Relaxed surfaces of K8HfNb7O24 (R3m)

Miller indices refer to the conventional cell with roughly a = 11.4 Å, c = 14.0 Å. A slab's termination, or an adsorbate's site, needn't be the most stable one. Unless it was free, the lattice is the bulk crystal's, which may come from another functional.

A (10-11) slab (2 Hf, 16 K, 14 Nb and 48 O atoms, net moment 1.4 μB), relaxed in r2SCAN with the first 40 atoms held:
80
Lattice="8.0705 0 0 -0.0133 8.0705 0 0 0 29.74" pbc="T T F"
Nb 8.003 0.068 11.839
O 0.042 1.969 11.826
O 4.083 1.952 11.821
O 2.08 3.984 11.821
O 6.111 3.984 11.821
O 0.036 5.982 11.829
O 4.077 5.983 11.821
O 2.076 8.025 11.829
O 6.088 8.025 11.826
Nb 3.976 0.068 11.931
Nb 3.965 4.099 11.936
Nb 7.996 4.094 11.931
O 0.036 3.996 13.819
O 4.077 3.987 13.82
O 0.04 8.017 13.781
O 4.062 8.028 13.819
K 2.011 2.029 13.89
K 6.044 2.023 13.889
K 2.008 6.052 13.886
K 6.031 6.056 13.89
O 0.047 2.044 15.851
O 4.071 1.976 15.862
O 2.076 3.999 15.862
O 6.088 3.996 15.862
O 0.04 5.951 15.85
O 4.062 5.988 15.862
Hf 0.014 8.043 15.874
O 2.106 8.02 15.85
O 6.014 8.021 15.851
Nb 4.061 0.074 15.975
Nb 7.989 4.009 15.975
Nb 3.963 4.101 15.975
K 2.005 2.03 17.927
K 6.038 2.029 17.927
O 0.029 3.999 17.876
O 4.07 3.994 17.86
K 1.998 6.063 17.933
K 6.031 6.062 17.927
O 0.033 8.024 17.945
O 4.058 8.035 17.876
O 0.089 2.025 7.613
O 0.082 5.894 7.611
O 2.164 7.979 7.611
O 6.032 7.978 7.613
O 4.118 1.944 7.703
O 6.12 3.949 7.703
O 2.135 3.952 7.705
O 4.109 5.929 7.705
Hf 0.042 8.015 7.831
Nb 4.095 0.057 7.922
Nb 8.007 3.975 7.922
Nb 3.993 4.071 7.948
K 2.015 2.003 9.81
K 6.066 2.002 9.819
O 0.031 3.977 9.755
O 4.077 3.987 9.774
K 2.009 6.052 9.812
K 6.058 6.052 9.81
O 0.043 8.014 9.771
O 4.08 8.033 9.755
O 0.025 1.991 19.928
O 4.063 1.98 19.926
O 2.046 4.005 19.924
O 6.084 4.005 19.926
O 0.018 6.018 19.93
O 4.056 6.018 19.924
O 2.039 8.043 19.93
O 6.066 8.042 19.928
Nb 8.034 0.036 20.045
Nb 4.002 0.05 20.075
Nb 3.979 4.084 20.08
Nb 8.014 4.069 20.075
O 0.021 4.009 21.896
O 4.056 4.008 21.896
O 0.02 8.037 21.883
O 4.048 8.043 21.896
K 1.997 2.036 22.033
K 6.03 2.037 22.033
K 1.988 6.072 22.034
K 6.025 6.07 22.033
